Relaxed structures from a DFT study of the aqueous cleavage of the Ge-Ge bond of GeH(GeH3)F-GeH3 (a cluster model of germanium) by OH⁻; 3 further explicit waters

They can include metastable forms and fragments. Learned potentials proposed many of the starting structures.

The reactants' complex (1 F, 3 Ge, 14 H and 4 O atoms, charge -1, singlet), relaxed in B3LYP-D4 in a continuum of water:
22
pbc="F F F"
F -1.86 -2.221 -1.478
Ge -0.762 -0.81 -0.912
Ge 1.253 -1.331 -2.176
Ge -2.125 1.1 -1.555
O -1.772 1.055 2.635
O 2.115 -1.628 1.928
O 0.811 0.587 2.473
O 0.667 1.124 -0.022
H -0.747 -1.168 0.583
H 2.397 -1.757 -1.232
H 0.979 -2.48 -3.169
H 1.714 -0.09 -2.965
H -2.513 1.936 -0.317
H -1.338 2.002 -2.525
H -3.42 0.634 -2.255
H -2.028 1.255 1.723
H 1.628 -0.769 2.152
H 2.09 -1.677 0.961
H -0.774 0.889 2.588
H 1.343 1.242 2.947
H 0.773 0.941 0.989
H 1.568 1.165 -0.374

The products' complex (1 F, 3 Ge, 14 H and 4 O atoms, charge -1, singlet), relaxed in B3LYP-D4 in a continuum of water:
22
pbc="F F F"
F -1.564 -2.021 0.867
Ge 0.42 -1.79 0.266
Ge -0.526 -1.033 -1.849
Ge 2.138 2.358 -0.157
O -3.427 -0.233 0.614
O 0.464 -0.549 1.634
O -1.369 1.519 1.474
O 2.286 -1.638 -0.122
H 0.57 -3.249 0.732
H -1.304 0.282 -1.649
H -1.507 -2.087 -2.405
H 0.569 -0.79 -2.911
H 3.335 3.061 -0.824
H 1.049 3.397 0.159
H 1.576 1.291 -1.109
H -3.571 -0.115 -0.336
H 1.36 -0.177 1.673
H -0.682 0.813 1.534
H 2.607 1.69 1.148
H -2.163 1.029 1.169
H 2.478 -0.811 -0.589
H -2.736 -0.949 0.679

An intermediate (1 F, 3 Ge, 14 H and 4 O atoms, charge -1, singlet), relaxed in B3LYP-D4 in a continuum of water:
22
pbc="F F F"
F -0.047 -1.752 -1.47
Ge -0.199 -0.73 0.552
Ge -0.23 -3.023 1.363
Ge 1.945 0.183 -0.148
O -0.465 0.273 2.192
O -1.006 2.621 -1.61
O -0.516 2.762 1.179
O -0.804 0.168 -2.99
H -1.497 -0.181 -0.061
H 1.044 -3.77 0.913
H -1.447 -3.796 0.808
H -0.294 -3.09 2.908
H 2.951 -0.965 -0.392
H 2.549 1.107 0.937
H 1.842 0.996 -1.455
H -0.506 1.87 1.626
H 0.275 0.143 2.804
H -0.901 1.719 -1.988
H -0.818 2.549 -0.649
H -1.273 3.228 1.564
H -0.113 0.289 -3.658
H -0.49 -0.601 -2.425

An intermediate (1 F, 3 Ge, 14 H and 4 O atoms, charge -1, singlet), relaxed in B3LYP-D4 in a continuum of water:
22
pbc="F F F"
F 0.694 2.225 0.152
Ge 2.045 0.992 0.217
Ge 1.985 0.096 2.485
Ge -0.547 -2.296 0.412
O 1.566 -0.177 -1.061
O -2.53 0.739 -2.18
O -1.861 1.154 0.459
O 0.081 0.825 -3.227
H 3.223 1.781 -0.368
H 2.692 1.099 3.412
H 2.718 -1.253 2.488
H 0.514 -0.073 2.889
H -1.636 -1.467 1.257
H -0.18 -3.26 1.633
H -1.628 -3.287 -0.228
H 0.954 -0.881 -0.685
H -2.873 -0.166 -2.233
H -2.334 0.877 -1.22
H -0.971 1.555 0.392
H -1.696 0.244 0.777
H -0.841 0.784 -2.89
H 0.625 0.49 -2.481
